Relaxed structures: Fd-3m YNi2(100) on Fm-3m TaC(100)

2 cells of YNi2(100) on 5 of TaC(100), with [010] along [01-3]; the film is strained by −0.8% and −0.8% in the plane and +0.9% along its normal. The learned potential PET-MAD placed the film on the substrate, for up to three pairs of terminations. DFT then relaxed up to 6 Å on each side of the interface, with the rest of the substrate held and the rest of the film rigid, and the same atoms of each slab alone.

The interface (30 C, 28 Ni, 30 Ta and 14 Y atoms), relaxed in r2SCAN+rVV10:
102
Lattice="3.1504 6.3008 0 -6.3008 3.1504 0 0 0 38.4" pbc="T T F"
C -6.297 3.153 6.83
C -3.147 3.153 6.83
C 0.004 3.153 6.83
C -3.147 6.303 6.83
C 0.004 6.303 6.83
Ta -1.571 1.579 7.053
Ta -4.721 4.73 7.053
Ta -1.571 4.73 7.053
Ta 1.579 4.73 7.053
Ta -1.571 7.88 7.053
C -1.575 1.576 9.111
C -4.725 4.726 9.111
C -1.575 4.726 9.111
C 1.576 4.726 9.111
C -1.574 7.876 9.111
Ta 0 0 9.19
Ta -3.15 3.15 9.19
Ta 0 3.15 9.19
Ta -3.15 6.301 9.19
Ta 0 6.301 9.19
C 0 0 11.362
Ta -1.575 1.575 11.362
C -3.15 3.15 11.362
C 0 3.15 11.362
Ta -4.726 4.726 11.362
Ta -1.575 4.726 11.362
Ta 1.575 4.726 11.362
C -3.15 6.301 11.362
C 0 6.301 11.362
Ta -1.575 7.876 11.362
Ta 0 0.001 13.596
C -1.575 1.575 13.578
Ta -0.001 3.148 13.604
Ta -3.15 3.153 13.604
C -4.726 4.726 13.599
C -1.576 4.727 13.578
C 1.577 4.723 13.565
Ta -3.151 6.3 13.596
Ta -0.001 6.301 13.586
C -1.578 7.879 13.565
Ta -1.575 1.564 15.786
C -0.003 3.146 15.801
C -3.148 3.156 15.801
Ta -4.726 4.726 15.832
Ta -1.576 4.738 15.786
Ta 1.57 4.719 15.786
C -3.153 6.303 15.812
C 0 6.301 15.783
Ta -1.571 7.883 15.786
C -3.148 9.449 15.812
Ta -0.035 3.14 17.888
Ta -3.117 3.161 17.887
Ta -3.121 6.339 17.938
Ta 0 6.301 17.904
Ta 3.12 6.263 17.938
C -1.604 1.57 18.108
C -1.548 4.731 18.108
C 1.573 4.69 18.069
C -1.574 7.912 18.069
C -4.726 4.726 18.331
Ni -1.335 5.487 19.949
Ni 1.336 7.114 19.949
Ni 0.42 1.447 20.014
Ni -3.569 4.853 20.014
Y 1.202 4.256 20.509
Y -1.203 8.344 20.507
Ni 2.762 6.016 21.767
Ni -2.76 6.585 21.768
Ni -1.154 2.045 21.864
Ni -1.993 4.256 21.865
Y -4.724 4.724 22.553
Y 0.002 6.301 22.584
Ni 1.965 4.346 23.521
Ni -1.962 8.256 23.522
Ni -2.773 2.726 23.559
Ni -0.374 3.575 23.559
Y -0.778 0.799 24.401
Y -2.369 5.503 24.4
Ni 1.183 2.757 25.326
Ni -4.33 3.544 25.324
Ni 0.395 5.119 25.324
Ni -0.392 7.482 25.326
Y -1.575 3.151 26.221
Y -3.15 7.877 26.221
Ni 0.389 1.181 27.11
Ni -3.544 5.121 27.108
Ni -1.186 5.907 27.11
Ni 1.182 6.696 27.108
Y -3.937 2.365 27.971
Y 0.788 3.94 27.971
Ni -1.176 1.951 28.929
Ni -1.977 4.354 28.93
Ni 2.748 5.93 28.93
Ni -2.751 6.676 28.929
Y -4.727 4.727 29.724
Y -0.002 6.302 29.724
Ni -2.777 2.753 30.586
Ni -0.384 3.552 30.586
Ni 1.948 4.328 30.586
Ni -1.96 8.277 30.586
Y -0.789 0.785 31.642
Y -2.364 5.51 31.642

The strained slab of Fd-3m YNi2(100) alone (28 Ni and 14 Y atoms), relaxed in r2SCAN+rVV10:
42
Lattice="3.1504 6.3008 0 -6.3008 3.1504 0 0 0 25.6" pbc="T T F"
Ni 0.387 1.179 7.075
Ni -3.523 5.12 7.074
Ni -1.186 5.898 7.074
Ni 1.201 6.7 7.074
Y -3.967 2.349 7.276
Y 0.827 3.947 7.277
Ni -1.187 2.006 8.662
Ni -1.948 4.292 8.662
Ni 2.775 5.87 8.662
Ni -2.761 6.728 8.662
Y -4.718 4.724 9.429
Y 0.008 6.3 9.429
Ni -2.741 2.758 10.406
Ni -0.395 3.54 10.405
Ni 1.984 4.333 10.403
Ni -1.969 8.266 10.403
Y -0.78 0.788 11.28
Y -2.355 5.512 11.28
Ni 1.189 2.755 12.185
Ni -4.324 3.542 12.183
Ni 0.401 5.118 12.183
Ni -0.386 7.481 12.185
Y -1.569 3.15 13.08
Y -3.144 7.875 13.08
Ni 0.395 1.18 13.969
Ni -3.538 5.119 13.967
Ni -1.18 5.905 13.969
Ni 1.188 6.695 13.967
Y -3.931 2.364 14.831
Y 0.794 3.939 14.831
Ni -1.17 1.949 15.789
Ni -1.971 4.353 15.789
Ni 2.754 5.928 15.789
Ni -2.745 6.675 15.789
Y -4.721 4.725 16.583
Y 0.004 6.301 16.583
Ni -2.771 2.751 17.445
Ni -0.379 3.55 17.445
Ni 1.954 4.327 17.445
Ni -1.954 8.276 17.445
Y -0.783 0.783 18.501
Y -2.358 5.509 18.501

The interface (30 C, 28 Ni, 30 Ta and 14 Y atoms), relaxed in r2SCAN+rVV10:
102
Lattice="3.1504 6.3008 0 -6.3008 3.1504 0 0 0 38.4" pbc="T T F"
C -6.297 3.153 6.829
C -3.147 3.153 6.829
C 0.004 3.153 6.829
C -3.147 6.303 6.829
C 0.004 6.303 6.829
Ta -1.571 1.579 7.051
Ta -4.721 4.73 7.051
Ta -1.571 4.73 7.051
Ta 1.579 4.73 7.051
Ta -1.571 7.88 7.051
C -1.575 1.576 9.11
C -4.725 4.726 9.11
C -1.575 4.726 9.11
C 1.576 4.726 9.11
C -1.574 7.876 9.11
Ta 0 0 9.188
Ta -3.15 3.15 9.188
Ta 0 3.15 9.188
Ta -3.15 6.301 9.188
Ta 0 6.301 9.188
C 0 0 11.36
Ta -1.575 1.575 11.36
C -3.15 3.15 11.36
C 0 3.15 11.36
Ta -4.726 4.726 11.36
Ta -1.575 4.726 11.36
Ta 1.575 4.726 11.36
C -3.15 6.301 11.36
C 0 6.301 11.36
Ta -1.575 7.876 11.36
Ta -0.002 0.001 13.585
C -1.577 1.576 13.566
Ta -3.147 3.15 13.587
Ta 0 3.151 13.588
C -4.725 4.725 13.579
C -1.576 4.727 13.579
C 1.576 4.725 13.566
Ta -3.155 6.301 13.587
Ta 0.002 6.3 13.586
C -1.575 7.876 13.573
Ta -1.59 1.566 15.794
C -6.299 3.15 15.833
C -3.155 3.154 15.799
C 0 3.151 15.784
Ta -4.745 4.72 15.796
Ta -1.557 4.732 15.796
Ta 1.589 4.736 15.794
C -3.147 6.298 15.799
C -0.003 6.302 15.833
Ta -1.576 7.876 15.816
Ta -3.183 3.171 17.911
Ta -0.001 3.151 17.877
Ta -3.119 6.281 17.911
C -1.568 1.589 18.028
C 1.567 4.713 18.027
Ta 0.025 6.306 18.003
Ta 3.124 6.296 18.003
C -4.713 4.733 18.064
C -1.588 4.719 18.065
C -1.576 7.876 18.063
Ni -4.872 4.566 19.943
Ni -1.428 4.886 19.944
Y -1.633 2.128 20.372
Y 1.632 4.175 20.37
Y -1.576 7.876 20.549
Ni -0.313 0.209 21.218
Ni 0.314 6.093 21.22
Y 0 3.155 22.619
Ni -2.67 3.559 22.942
Ni -3.628 5.895 22.941
Ni -1.919 1.196 23.027
Ni 1.924 5.108 23.026
Y -5.292 3.498 23.505
Y -1.006 5.961 23.507
Ni -3.487 1.983 24.807
Ni -2.81 7.473 24.807
Ni -1.18 2.767 24.88
Ni 1.184 3.536 24.879
Y -3.148 4.728 25.595
Y 1.577 6.303 25.572
Ni 0.396 1.971 26.558
Ni -5.117 2.758 26.556
Ni -0.392 4.333 26.556
Ni -1.179 6.697 26.558
Y -2.362 2.365 27.456
Y -3.938 7.091 27.456
Ni -0.377 0.401 28.335
Ni -4.348 4.329 28.336
Ni -1.952 5.127 28.335
Ni 0.377 5.904 28.336
Y 0.002 3.153 29.258
Y -1.574 7.879 29.258
Ni -1.957 1.158 30.045
Ni -2.763 3.571 30.046
Ni 1.963 5.146 30.046
Ni -3.532 5.884 30.045
Y -5.511 3.94 31.343
Y -0.785 5.516 31.343
Ni -3.55 1.966 31.641
Ni -1.165 2.763 31.641
Ni 1.176 3.541 31.641
Ni -2.74 7.489 31.641

The strained slab of Fd-3m YNi2(100) alone (28 Ni and 14 Y atoms), relaxed in r2SCAN+rVV10:
42
Lattice="3.1504 6.3008 0 -6.3008 3.1504 0 0 0 25.6" pbc="T T F"
Y 2.109 5.905 6.361
Y -2.332 2.539 7.684
Ni 0.407 6.059 8.351
Ni -0.425 0.583 8.488
Y 0.808 3.351 8.506
Ni -4.308 4.119 8.531
Ni -1.873 5.011 8.509
Y -1.984 7.712 8.963
Ni -2.058 1.234 10.198
Ni -2.772 3.492 10.25
Ni 1.971 5.162 10.207
Ni -3.517 5.861 10.223
Y -5.553 4.044 10.942
Y -0.728 5.354 10.881
Ni -3.587 1.943 11.947
Ni -2.736 7.488 11.942
Ni -1.198 2.736 11.991
Ni 1.188 3.542 11.954
Y -3.135 4.725 12.838
Y 1.559 6.304 12.826
Ni 0.401 1.972 13.728
Ni -5.112 2.759 13.726
Ni -0.386 4.335 13.726
Ni -1.174 6.698 13.728
Y -2.357 2.367 14.626
Y -3.932 7.092 14.626
Ni -0.372 0.403 15.506
Ni -4.343 4.33 15.507
Ni -1.947 5.128 15.506
Ni 0.382 5.905 15.507
Y 0.007 3.154 16.429
Y -1.569 7.88 16.429
Ni -1.952 1.16 17.216
Ni -2.757 3.573 17.216
Ni 1.968 5.148 17.216
Ni -3.527 5.885 17.216
Y -5.505 3.942 18.514
Y -0.78 5.517 18.514
Ni -3.545 1.967 18.811
Ni -1.16 2.765 18.812
Ni 1.181 3.542 18.811
Ni -2.735 7.49 18.812
